Relaxed structures: I41/amd TiO2(112) on P-43m Cu3VS4(100)

2 cells of TiO2(112) on 2 of Cu3VS4(100), with [1-31] along [011]; the film is strained by −0.2% and −2.1% in the plane and +1.4% along its normal. The learned potential PET-MAD placed the film on the substrate, for up to three pairs of terminations. DFT then relaxed up to 6 Å on each side of the interface, with the rest of the substrate held and the rest of the film rigid, and the same atoms of each slab alone.

The strained slab of I41/amd TiO2(112) alone (64 O and 32 Ti atoms), relaxed in r2SCAN+rVV10:
96
Lattice="5.3421 5.3421 0 -5.3421 5.3421 0 0 0 32" pbc="T T F"
O -1.616 4.714 6.802
O 3.727 4.714 6.802
O -4.286 5.863 6.803
O 1.056 5.863 6.804
Ti -0.448 0.452 7.792
Ti -3.119 4.78 7.792
Ti 2.223 4.78 7.792
Ti -0.448 5.794 7.792
O 0.36 4.62 8.843
O -2.31 5.951 8.847
O 3.032 5.951 8.847
O 0.36 9.962 8.843
O -0.264 2 9.031
O -2.934 3.231 9.031
O 2.408 3.231 9.031
O -0.264 7.343 9.031
Ti -1.882 1.973 10.104
Ti 0.789 3.259 10.104
Ti -1.882 7.315 10.104
Ti 0.789 8.601 10.104
O 1.733 1.958 11.094
O -0.937 3.272 11.096
O 1.733 7.3 11.094
O -0.937 8.614 11.097
O -4.223 4.615 11.464
O 1.119 4.615 11.464
O -1.549 5.963 11.47
O 3.793 5.963 11.47
Ti -0.576 4.581 12.454
Ti -3.248 5.991 12.453
Ti 2.094 5.991 12.453
Ti -0.576 9.923 12.454
O -2.277 4.638 13.446
O 3.066 4.639 13.446
O 0.401 0.578 13.459
O 0.401 5.92 13.459
O -0.264 3.26 13.823
O -2.94 7.326 13.814
O 2.402 7.326 13.814
O -0.264 8.602 13.823
Ti 0.708 1.91 14.818
Ti -1.964 3.32 14.817
Ti 0.708 7.252 14.818
Ti -1.964 8.662 14.817
O -0.993 1.967 15.811
O 1.686 3.249 15.823
O -0.992 7.31 15.811
O 1.686 8.591 15.823
O -1.656 4.654 16.178
O 3.687 4.654 16.178
O -4.322 5.931 16.188
O 1.02 5.931 16.188
Ti -3.35 4.581 17.183
Ti 1.992 4.581 17.183
Ti -0.68 5.991 17.182
Ti 4.663 5.991 17.182
O 0.292 4.638 18.176
O -2.372 5.92 18.188
O 2.97 5.92 18.188
O 0.292 9.981 18.176
O -0.371 1.983 18.543
O -0.371 7.326 18.543
O -3.038 3.26 18.552
O 2.304 3.26 18.552
Ti 0.605 3.32 19.547
Ti -2.066 7.252 19.548
Ti 3.276 7.252 19.548
Ti 0.605 8.662 19.547
O 1.587 1.944 20.53
O -1.083 3.286 20.535
O 1.586 7.286 20.53
O -1.083 8.628 20.535
O -4.372 4.633 20.898
O 0.971 4.633 20.898
O -1.699 5.946 20.902
O 3.643 5.946 20.902
Ti -0.747 4.656 21.891
Ti 4.595 4.656 21.891
Ti -3.418 5.915 21.892
Ti 1.924 5.915 21.892
O 0.291 0.575 22.951
O -2.382 4.657 22.95
O 2.96 4.657 22.95
O 0.291 5.917 22.951
O -0.328 3.304 23.169
O -2.998 7.272 23.168
O 2.344 7.272 23.168
O -0.328 8.646 23.169
Ti 0.495 2.12 24.198
Ti -2.176 3.112 24.198
Ti 0.495 7.462 24.198
Ti -2.176 8.454 24.198
O -1.005 2.032 25.197
O 1.664 3.203 25.195
O -1.005 7.374 25.197
O 1.664 8.545 25.195
